Relaxed surfaces of CsKBa5Nb8O26 (P4/mmm)

Miller indices refer to the conventional cell with roughly a = 5.6 Å, c = 19.8 Å. A slab's termination, or an adsorbate's site, needn't be the most stable one. Unless it was free, the lattice is the bulk crystal's, which may come from another functional.

A (001) slab (10 Ba, 2 Cs, 2 K, 16 Nb and 52 O atoms), relaxed in r2SCAN:
82
Lattice="7.9437 0 0 0 7.9437 0 0 0 37.0463" pbc="T T F"
Cs 0 0 8.612
O 1.911 1.911 9.963
O 6.033 1.911 9.963
O 1.911 6.033 9.963
O 6.033 6.033 9.963
Nb 1.982 1.982 11.673
Nb 5.961 1.982 11.673
Nb 1.982 5.961 11.673
Nb 5.961 5.961 11.673
O 1.976 0 12.199
O 5.967 0 12.199
O 0 1.976 12.199
O 3.972 1.983 12.156
O 1.983 3.972 12.156
O 5.961 3.972 12.156
O 0 5.967 12.199
O 3.972 5.961 12.156
Ba 0 0 14.05
Ba 3.972 0 14.03
Ba 0 3.972 14.03
Ba 3.972 3.972 14.017
O 1.994 1.994 14.535
O 5.949 1.994 14.535
O 1.994 5.949 14.535
O 5.949 5.949 14.535
Nb 1.987 1.987 16.42
Nb 5.956 1.987 16.42
Nb 1.987 5.956 16.42
Nb 5.956 5.956 16.42
O 2.001 0 16.486
O 5.943 0 16.486
O 0 2.001 16.486
O 3.972 1.969 16.495
O 1.969 3.972 16.495
O 5.975 3.972 16.495
O 0 5.943 16.486
O 3.972 5.975 16.495
K 0 0 18.521
Ba 3.972 0 18.523
O 1.986 1.986 18.523
O 5.958 1.986 18.523
Ba 0 3.972 18.523
K 3.972 3.972 18.525
O 1.986 5.958 18.523
O 5.958 5.958 18.523
O 2.003 0 20.551
O 5.94 0 20.551
O 0 2.003 20.551
Nb 1.985 1.985 20.626
O 3.972 1.971 20.561
Nb 5.959 1.985 20.626
O 1.971 3.972 20.561
O 5.972 3.972 20.561
O 0 5.94 20.551
Nb 1.985 5.959 20.626
O 3.972 5.972 20.561
Nb 5.959 5.959 20.626
O 1.978 1.978 22.511
O 5.966 1.978 22.511
O 1.978 5.966 22.511
O 5.966 5.966 22.511
Ba 0 0 23.03
Ba 3.972 0 23.017
Ba 0 3.972 23.017
Ba 3.972 3.972 22.997
O 3.972 1.995 24.847
O 1.995 3.972 24.847
O 5.948 3.972 24.847
O 3.972 5.948 24.847
O 1.989 0 24.89
O 5.955 0 24.89
O 0 1.989 24.89
O 0 5.955 24.89
Nb 1.99 1.99 25.373
Nb 5.954 1.99 25.373
Nb 1.99 5.954 25.373
Nb 5.954 5.954 25.373
O 2.061 2.061 27.084
O 5.883 2.061 27.084
O 2.061 5.883 27.084
O 5.883 5.883 27.084
Cs 3.972 3.972 28.435

A (211) slab (25 Ba, 5 Cs, 5 K, 40 Nb and 130 O atoms), relaxed in r2SCAN with the first 86 atoms held:
205
Lattice="12.5601 0 0 -5.024 20.8184 0 0 0 30.0205" pbc="T T F"
O -1.899 13.714 12.442
O 4.391 13.717 12.462
Nb 6.28 18.575 12.489
Ba 8.792 7.16 12.612
O 2.512 7.664 12.55
O 6.28 15.731 12.835
Ba 0 16.23 12.774
Nb 2.512 4.82 12.896
O -1.899 9.679 12.933
O 4.391 9.682 12.953
O 2.512 3.12 13.103
Nb 6.28 13.86 13.062
O 1.88 18.15 13.172
O 8.163 18.15 13.177
K 0 11.773 13.316
O 6.28 11.773 13.316
O 4.397 5.396 13.455
O 10.68 5.397 13.46
O -2.512 20.427 13.529
Nb 6.28 9.686 13.57
O 1.899 13.867 13.699
O 8.169 13.865 13.679
Nb -2.512 18.726 13.736
O 6.28 7.815 13.797
Ba 0 7.316 13.858
Ba 3.768 16.387 14.021
Nb 6.28 4.972 14.143
O -2.512 15.883 14.082
O 1.899 9.832 14.19
O 8.169 9.83 14.17
O 6.28 3.271 14.35
Nb -2.512 14.012 14.309
O -0.627 18.301 14.417
O 5.656 18.302 14.422
Cs 0 1.516 14.563
O -2.512 11.925 14.563
Ba 3.768 11.925 14.563
O 1.88 5.548 14.704
O 8.163 5.548 14.709
Nb 10.048 9.838 14.817
O 1.256 20.578 14.776
O 5.637 14.018 14.936
O 10.048 7.967 15.044
O -0.633 14.02 14.956
Nb 1.256 18.878 14.983
Ba 3.768 7.463 15.105
O 1.256 16.034 15.329
Ba 7.536 16.533 15.268
Nb 10.048 5.123 15.39
O -0.633 9.985 15.447
O 5.637 9.982 15.427
O 10.048 3.423 15.596
Nb 1.256 14.163 15.556
O -3.144 18.453 15.666
O 3.139 18.453 15.671
O 1.256 12.076 15.81
K 7.536 12.076 15.81
O -0.627 5.699 15.949
O 5.656 5.7 15.953
O 5.024 20.73 16.023
Nb 1.256 9.989 16.063
O -3.125 14.17 16.193
O 3.145 14.168 16.173
Nb 5.024 19.029 16.23
O 1.256 8.118 16.291
Ba 7.536 7.619 16.352
Ba -1.256 16.69 16.514
Nb 1.256 5.275 16.636
O 5.024 16.186 16.575
O 3.145 10.133 16.663
O 9.435 10.135 16.683
O 1.256 3.574 16.843
Nb 5.024 14.315 16.803
O 0.632 18.605 16.915
O 6.909 18.604 16.91
Cs 7.536 1.819 17.057
Ba -1.256 12.228 17.057
O 5.024 12.228 17.057
O 3.139 5.852 17.203
O 9.416 5.851 17.198
O 1.256 0.063 17.27
Nb 5.024 10.141 17.31
O 0.613 14.321 17.43
O 6.903 14.323 17.45
O 5.024 8.27 17.538
Nb -3.768 19.181 17.477
O 6.861 17.34 8.072
O 6.766 14.25 8.326
O -0.237 13.342 8.715
O 7.371 20.104 8.704
O 6.804 8.154 9.091
O 7.234 11.255 9.104
Ba 1.227 15.632 9.088
Nb 7.839 18.463 9.052
O -0.256 9.115 9.241
O -2.748 18.024 9.185
Ba 1.308 11.244 9.413
Nb 7.609 13.14 9.381
O 6.642 5.156 9.556
O 3.067 17.398 9.555
O -3.173 13.524 9.706
Nb 7.625 9.487 9.844
O 3.041 13.57 9.849
Ba 5.208 16.115 9.796
O -0.616 4.698 9.948
Cs 10.08 1.013 9.999
Ba 1.03 6.461 9.99
O 9.416 9.247 10.248
Nb -1.109 13.491 10.302
Nb -1.238 18.542 10.281
O -1.138 20.256 10.28
O 3.134 9.372 10.375
O -1.192 15.403 10.381
O 0.541 17.847 10.475
O 7.509 2.566 10.712
O -1.302 11.495 10.664
K 4.866 11.457 10.741
Nb 7.682 4.324 10.758
Nb -1.098 9.283 10.829
O 7.087 17.858 10.757
O 2.651 19.953 10.823
O 9.442 5.001 11.047
Ba 4.982 6.684 10.958
O 3.017 5.209 11.095
O 6.914 13.535 11.083
O 0.621 13.503 11.222
Nb 2.602 18.265 11.158
O -1.159 7.529 11.362
Ba -3.586 15.922 11.515
O 6.921 9.558 11.587
Nb 2.541 13.689 11.643
O 2.394 15.619 11.638
Nb 11.369 4.507 11.672
O 0.638 9.678 11.697
O 4.498 17.934 11.874
O 11.337 2.79 12.017
O 2.57 11.678 11.976
O -1.917 17.98 11.966
Nb 2.541 9.461 12.116
Ba 9.051 11.611 12.14
Cs 5.063 1.353 12.283
O 0.594 5.25 12.337
O 6.873 5.26 12.295
O 6.268 20.277 12.292
Ba -1.349 7.823 17.504
Ba 2.381 16.809 17.606
Nb 5.022 5.473 17.813
O -3.706 16.325 17.847
O 5.049 3.782 18.088
O 0.738 10.323 18.09
O 6.809 10.271 18.103
O -1.849 18.768 18.051
O 4.964 0.475 18.228
K 2.54 12.395 18.19
Nb 8.78 14.497 18.178
O 4.468 18.688 18.225
O 0.676 6.106 18.413
O 8.744 12.317 18.374
O 6.798 6.126 18.464
Ba 2.475 8.082 18.627
Nb -0.091 19.596 18.628
Nb 8.753 10.359 18.698
O 8.902 8.431 18.75
O -1.881 14.315 18.848
O 4.416 14.497 18.771
Cs 2.588 2.016 19.031
Nb 8.674 5.659 19.139
Ba 6.502 16.98 19.051
O 4.201 10.338 19.202
Nb 0.049 14.519 19.243
O -0.216 16.321 19.308
O -4.292 18.743 19.275
O 1.813 19.121 19.332
O 8.545 3.973 19.416
O -1.884 10.549 19.443
O 4.217 6.214 19.765
Nb 0.068 10.504 19.829
O -0.125 12.561 19.811
O 10.746 6.095 19.871
Ba 6.345 12.582 19.928
O 8.067 14.589 19.907
Nb 3.516 18.689 19.895
O 0.082 3.777 20.072
Nb -0.011 5.492 20.062
Ba 6.288 8.192 20.179
O -0.17 8.704 20.205
O 3.611 16.753 20.219
O 1.663 14.63 20.319
Ba -2.331 17.694 20.367
O -0.7 19.46 20.355
O 8.152 10.452 20.481
Nb 3.631 14.741 20.47
O 3.572 12.621 20.602
O 8.226 6.601 20.736
Nb 3.57 10.743 20.948
K -2.669 12.731 20.884
O 1.566 10.669 21.019
O 4.248 19.658 21.121
Ba 9.966 8.28 21.194
O 3.405 8.534 21.184
O 1.389 6.141 21.264
Nb 3.275 6.658 21.372
O 4.915 14.702 21.663
O 5.029 10.682 21.943
O 4.148 6.155 22.77

A (211) slab (25 Ba, 5 Cs, 5 K, 40 Nb and 130 O atoms), relaxed in r2SCAN with the first 75 atoms held:
205
Lattice="12.5601 0 0 -5.024 20.8184 0 0 0 28.7096" pbc="T T F"
O 4.392 4.639 12.072
O 10.675 4.639 12.077
O 3.768 19.669 12.144
Nb 0 8.928 12.184
O 1.879 13.111 12.324
O 8.149 13.108 12.304
O 0 7.057 12.412
Nb 3.768 17.968 12.351
Ba 6.28 6.553 12.473
Ba -2.512 15.624 12.636
O 3.768 15.125 12.696
Nb 0 4.214 12.757
O 1.879 9.075 12.814
O 8.149 9.073 12.794
Nb 3.768 13.254 12.924
O 0 2.513 12.964
O -0.632 17.544 13.034
O 5.651 17.544 13.039
K -2.512 11.167 13.177
O 3.768 11.167 13.177
O 1.885 4.79 13.316
O 8.168 4.79 13.321
Nb 3.768 9.08 13.431
O 7.536 19.821 13.391
O 5.657 13.259 13.541
O -0.613 13.261 13.561
Nb 7.536 18.12 13.597
Ba 10.048 6.71 13.719
O 3.768 7.209 13.658
O 7.536 15.277 13.943
Ba 1.256 15.781 13.882
Nb 3.768 4.366 14.004
O 5.657 9.223 14.031
O -0.613 9.226 14.051
O 3.768 2.665 14.211
Nb 7.536 13.406 14.17
O -3.139 17.695 14.278
O 3.144 17.695 14.283
Cs 10.048 0.909 14.424
Ba 1.256 11.319 14.424
O 7.536 11.319 14.424
O -0.632 4.942 14.565
O 5.651 4.942 14.57
O -1.256 19.972 14.638
Nb 7.536 9.231 14.678
O -3.145 13.414 14.817
O 3.125 13.411 14.797
Nb -1.256 18.271 14.844
O 7.536 7.36 14.905
Ba 1.256 6.856 14.967
Ba 5.024 15.927 15.129
O -1.256 15.428 15.19
Nb 7.536 4.517 15.251
O 3.125 9.376 15.288
O 9.415 9.379 15.308
Nb -1.256 13.557 15.417
O 7.536 2.817 15.458
O 0.627 17.847 15.532
O 6.904 17.847 15.527
O -1.256 11.47 15.671
K 5.024 11.47 15.671
O 3.144 5.094 15.815
O 9.421 5.093 15.81
Nb -1.256 9.383 15.925
O 2.512 20.124 15.884
O 0.633 13.562 16.034
O 6.923 13.564 16.054
Nb 2.512 18.423 16.091
Ba 5.024 7.013 16.213
O -1.256 7.512 16.152
O 2.512 15.58 16.437
Ba -3.768 16.084 16.375
Nb 11.304 4.669 16.498
O 0.633 9.526 16.525
O 6.923 9.529 16.545
O 0.4 9.347 7.497
O 4.586 17.418 7.494
K 7.79 10.657 7.997
O 0.21 3.93 8.168
O 3.556 13.076 8.249
O 5.802 3.805 8.63
O 1.214 6.667 8.602
Nb 1.509 8.426 8.559
O 3.403 8.872 8.586
O -2.814 12.695 8.575
Ba 7.381 5.632 8.711
Ba -1.283 14.999 8.935
Nb 5.447 16.852 8.878
O 7.351 17.247 8.946
O 9.543 8.699 8.952
O 5.267 14.983 9.041
Ba -1.138 10.707 9.21
O 5.138 10.892 9.219
Nb 5.005 12.78 9.216
Nb 1.413 3.387 9.393
O 0.562 16.747 9.448
Ba -1.198 5.688 9.513
O 7.004 12.889 9.51
O 3.214 4.109 9.65
O 1.332 1.671 9.656
O 9.258 4.336 9.699
O 5.099 6.923 9.703
Nb 5.013 8.729 9.706
O 0.528 12.982 9.768
Cs 7.389 0.416 9.892
O 6.899 8.948 9.931
Ba 2.452 15.15 10.011
Nb -3.745 17.806 10.124
O -3.668 19.507 10.073
Nb 8.855 12.949 10.175
O 8.918 14.853 10.247
Nb 5.075 3.649 10.306
O 0.83 8.91 10.267
O -1.943 17.197 10.364
O 4.525 17.291 10.498
O 8.799 10.908 10.571
K 2.472 11.043 10.565
O 5.089 1.948 10.715
Nb 8.913 8.762 10.662
O 0.128 19.338 10.665
O 0.643 4.435 10.889
O 6.871 4.475 10.976
O 8.659 6.967 11.024
O 4.433 13.017 11.006
Nb 0.09 17.651 11.025
Ba 2.579 6.247 11.143
O -1.884 12.947 11.101
O -1.814 8.953 11.438
O 4.391 8.996 11.438
Nb 8.784 4.004 11.504
O -0.046 15.02 11.526
Ba 6.431 15.221 11.521
Nb -0.037 13.09 11.553
O 8.807 2.28 11.736
O 1.986 17.328 11.755
O 8.11 17.344 11.823
O 0.034 11.013 11.89
Ba 6.463 11.008 11.927
Cs 2.681 0.581 12.085
Cs 4.874 1.218 16.612
Nb 2.583 13.664 16.64
O 11.317 2.966 16.721
O -1.841 17.915 16.733
O 4.353 17.985 16.734
Ba 8.623 11.592 16.901
O 6.964 5.281 17.043
O 0.527 5.302 17.115
O 2.468 11.729 17.063
O 6.231 20.321 17.194
Ba 8.639 7.426 17.314
Nb 2.56 9.497 17.303
Nb 6.27 18.591 17.328
O 2.578 7.602 17.35
O -1.818 13.774 17.447
O 4.346 13.77 17.355
Ba -0.054 16.16 17.439
O 4.391 9.724 17.711
O 6.4 15.67 17.706
Nb 2.427 4.97 17.805
O -1.897 9.632 17.874
O -4.359 18.158 17.877
O 1.957 18.112 18.093
O -2.541 20.635 18.081
O 2.411 3.277 18.158
O 6.187 11.787 18.238
Nb 6.277 13.819 18.157
O 10.533 5.374 18.365
K 0.103 11.624 18.351
O 4.482 5.394 18.501
Nb -2.598 18.935 18.471
O 6.149 7.814 18.602
O 6.194 3.031 18.733
Nb 6.265 4.748 18.711
Nb 6.229 9.699 18.687
O 8.216 13.696 18.742
O 1.795 14.034 18.685
Ba 4.004 16.317 18.804
Cs 0.191 1.455 18.896
Ba 0.051 7.47 18.853
O 1.995 9.661 19.082
O 5.752 18.127 19.095
O 8.097 9.8 19.213
Nb -2.491 13.851 19.176
O -0.701 18.389 19.163
O 1.971 5.875 19.39
O -2.628 15.638 19.435
Nb 10.064 9.89 19.643
O -2.502 11.814 19.611
Ba 3.768 11.946 19.698
O 9.75 7.683 19.822
O 5.427 14.124 19.751
Nb 1.033 18.248 19.756
O 7.698 5.338 19.905
Ba 3.832 7.602 19.94
Nb 9.595 5.81 19.973
O 5.26 9.889 20.233
O -0.689 13.85 20.201
Ba 7.696 16.993 20.192
O -3.206 18.792 20.187
Nb 1.079 14.448 20.343
O 1.347 16.379 20.405
O -1.058 9.54 20.607
O 1.579 19.511 20.786
O 10.471 5.247 21.348
O 2.082 13.476 21.413

A (111) slab (15 Ba, 3 Cs, 3 K, 24 Nb and 78 O atoms), relaxed in r2SCAN with the first 47 atoms held:
123
Lattice="7.9437 0 0 3.9719 21.0445 0 0 0 28.9456" pbc="T T F"
Nb 1.986 2.295 12.414
Nb 5.958 2.295 12.414
O 3.972 2.79 12.505
O 7.944 2.789 12.513
Ba 3.972 13.807 12.604
Ba 7.944 13.812 12.605
O 1.986 5.107 12.954
O 5.958 5.107 12.954
O 5.954 15.631 12.955
O 9.934 15.631 12.955
Nb 1.986 6.958 13.31
O 3.972 7.024 13.339
Nb 5.958 6.958 13.31
O 7.944 7.03 13.308
O 1.986 9.023 13.707
O 5.958 9.023 13.707
Cs 3.972 19.545 13.707
O 3.972 11.016 14.106
O 7.944 11.022 14.075
Nb 5.958 11.088 14.104
Nb 9.93 11.088 14.104
O 1.982 2.415 14.459
O 5.962 2.415 14.459
O 5.958 12.939 14.459
O 9.93 12.939 14.459
Ba 3.972 4.234 14.809
Ba 7.944 4.239 14.81
O 3.972 15.257 14.901
O 7.944 15.256 14.909
Nb 5.958 15.751 15
Nb 9.93 15.751 15
O 2.002 6.652 15.274
O 5.942 6.652 15.274
O 5.958 17.434 15.323
O 9.93 17.434 15.323
Ba 3.972 8.648 15.657
K 7.944 8.648 15.657
O 5.942 10.644 16.041
O 9.946 10.644 16.041
O 5.958 20.907 15.991
O 9.93 20.907 15.991
Nb 1.986 1.545 16.314
Nb 5.958 1.545 16.314
O 3.972 2.039 16.413
O 7.944 2.041 16.406
Ba 3.972 13.062 16.506
Ba 7.944 13.057 16.505
O 2.024 2.072 7.861
O 5.919 2.072 7.861
O 7.944 3.987 8.542
O 3.972 4.015 8.559
Nb 1.989 3.581 8.653
Nb 5.955 3.581 8.653
O 1.986 6.022 8.954
O 5.958 6.022 8.954
O 3.972 7.969 9.171
O 7.944 7.954 9.252
Nb 2.004 7.822 9.417
Nb 5.939 7.822 9.417
O 1.959 9.898 9.656
O 5.985 9.898 9.656
O 3.972 11.87 9.908
O 7.944 11.859 9.985
Nb 5.94 11.869 10.206
Nb 9.947 11.869 10.206
Cs 7.944 20.104 10.279
O 1.99 3.302 10.545
O 5.954 3.302 10.545
O 5.949 13.751 10.504
O 9.938 13.751 10.504
O 3.972 15.779 10.836
O 7.944 15.754 10.823
O 5.987 17.762 10.843
O 9.9 17.762 10.843
Ba 3.972 5.171 10.984
Ba 7.944 5.172 10.967
Nb 5.959 16.054 11.087
Nb 9.929 16.054 11.087
O 1.991 7.483 11.25
O 5.953 7.483 11.25
K 3.972 9.456 11.71
Ba 7.944 9.455 11.712
O 1.986 0.623 12.003
O 5.958 0.623 12.003
O 5.955 11.442 12.006
O 9.933 11.442 12.006
O 5.962 14.907 16.731
O 9.925 14.907 16.731
O 1.988 4.361 16.815
O 5.956 4.361 16.815
O 3.972 6.285 17.283
O 7.944 6.291 17.272
Nb 1.984 6.158 17.441
Nb 5.96 6.158 17.441
Cs 7.944 18.778 17.465
O 1.967 8.242 17.721
O 5.977 8.242 17.721
O 3.972 10.215 18.042
O 7.944 10.235 18.028
O 1.994 1.823 18.207
O 5.95 1.823 18.207
Nb 1.986 10.29 18.229
Nb 5.957 10.29 18.229
O 5.942 12.188 18.34
O 9.946 12.188 18.34
Ba 3.972 3.317 18.641
Ba 7.944 3.318 18.642
O 7.944 14.538 18.632
O 3.972 14.606 18.656
Nb 5.97 15.077 18.881
Nb 9.918 15.077 18.881
O 6.069 16.765 19.209
O 9.818 16.765 19.209
O 1.905 5.814 19.255
O 6.039 5.814 19.255
Ba 7.944 7.885 19.634
K 3.972 7.871 19.713
O 1.897 9.925 20.04
O 6.046 9.925 20.04
Ba 7.944 12.515 20.321
Ba 3.972 12.568 20.338
O 5.966 14.105 20.507
O 9.921 14.105 20.507

A (111) slab (15 Ba, 3 Cs, 3 K, 24 Nb and 78 O atoms), relaxed in r2SCAN with the first 45 atoms held:
123
Lattice="7.9437 0 0 3.9719 21.0445 0 0 0 28.0817" pbc="T T F"
O 1.982 2.415 12.09
O 5.962 2.415 12.09
O 5.958 12.939 12.091
O 9.93 12.939 12.091
Ba 3.972 4.234 12.44
Ba 7.944 4.239 12.441
O 3.972 15.257 12.532
O 7.944 15.256 12.54
Nb 5.958 15.751 12.631
Nb 9.93 15.751 12.631
O 2.002 6.652 12.905
O 5.942 6.652 12.905
O 5.958 17.434 12.955
O 9.93 17.434 12.955
Ba 3.972 8.648 13.288
K 7.944 8.648 13.288
O 5.958 20.907 13.622
O 9.93 20.907 13.622
O 5.942 10.644 13.672
O 9.946 10.644 13.672
Nb 1.986 1.545 13.946
Nb 5.958 1.545 13.946
O 3.972 2.039 14.045
O 7.944 2.041 14.037
Ba 3.972 13.062 14.137
Ba 7.944 13.057 14.136
O 1.986 4.358 14.486
O 5.958 4.358 14.486
O 5.962 14.881 14.486
O 9.926 14.881 14.486
Nb 1.986 6.209 14.842
Nb 5.958 6.209 14.842
O 3.972 6.28 14.839
O 7.944 6.274 14.871
O 1.986 8.273 15.239
O 5.958 8.273 15.239
Cs 7.944 18.796 15.239
Nb 1.986 10.338 15.635
O 3.972 10.272 15.607
Nb 5.958 10.338 15.635
O 7.944 10.266 15.638
O 1.99 1.665 15.991
O 5.954 1.665 15.991
O 5.958 12.189 15.991
O 9.93 12.189 15.991
O 1.979 3.268 8.362
O 5.964 3.268 8.362
O 3.972 16.116 8.424
O 7.944 16.164 8.439
Ba 3.972 4.741 8.518
Ba 7.944 4.779 8.533
Nb 5.951 16.517 8.939
Nb 9.936 16.517 8.939
O 1.899 7.423 8.958
O 6.044 7.423 8.958
K 3.972 9.345 9.251
Ba 7.944 9.338 9.319
O 5.897 18.125 9.454
O 9.991 18.125 9.454
O 1.885 0.592 9.647
O 6.058 0.592 9.647
O 6.03 11.52 9.762
O 9.858 11.52 9.762
Nb 1.979 2.275 10.008
Nb 5.965 2.275 10.008
O 3.972 2.768 10.191
O 7.944 2.822 10.217
Ba 3.972 13.468 10.343
Ba 7.944 13.484 10.352
O 5.952 15.503 10.489
O 9.935 15.503 10.489
O 1.997 5.097 10.57
O 5.947 5.097 10.57
Nb 1.986 6.942 10.758
Nb 5.957 6.942 10.758
O 3.972 7.092 10.921
O 7.944 7.087 10.945
O 1.967 9.086 11.252
O 5.977 9.086 11.252
Cs 3.972 19.905 11.376
Nb 5.963 11.026 11.612
Nb 9.924 11.026 11.612
O 3.972 11.039 11.664
O 7.944 11.034 11.687
Ba 3.972 3.636 16.301
Ba 7.944 3.642 16.31
O 3.972 14.604 16.373
O 7.944 14.59 16.367
Nb 5.962 15.096 16.571
Nb 9.926 15.096 16.571
O 1.997 5.817 16.879
O 5.946 5.817 16.879
O 5.978 16.822 16.864
O 9.91 16.822 16.864
K 3.972 7.847 17.248
Ba 7.944 7.852 17.253
O 1.993 9.719 17.641
O 5.95 9.719 17.641
Nb 1.986 1.42 17.927
Nb 5.958 1.42 17.927
O 3.972 1.66 17.996
O 7.944 1.684 17.994
O 5.953 14.213 18.231
O 9.934 14.213 18.231
Ba 3.972 12.648 18.311
Ba 7.944 12.657 18.341
Cs 3.972 18.499 18.363
O 1.993 3.49 18.514
O 5.95 3.49 18.514
O 5.927 20.839 18.532
O 9.96 20.839 18.532
Nb 2.003 5.431 18.723
Nb 5.94 5.431 18.723
O 7.944 5.374 18.814
O 3.972 5.37 18.917
O 1.95 7.246 19.315
O 5.993 7.246 19.315
Nb 2.01 9.483 19.493
Nb 5.934 9.483 19.493
O 3.972 9.214 19.734
O 7.944 9.244 19.657
O 5.944 11.188 19.983
O 9.943 11.188 19.983
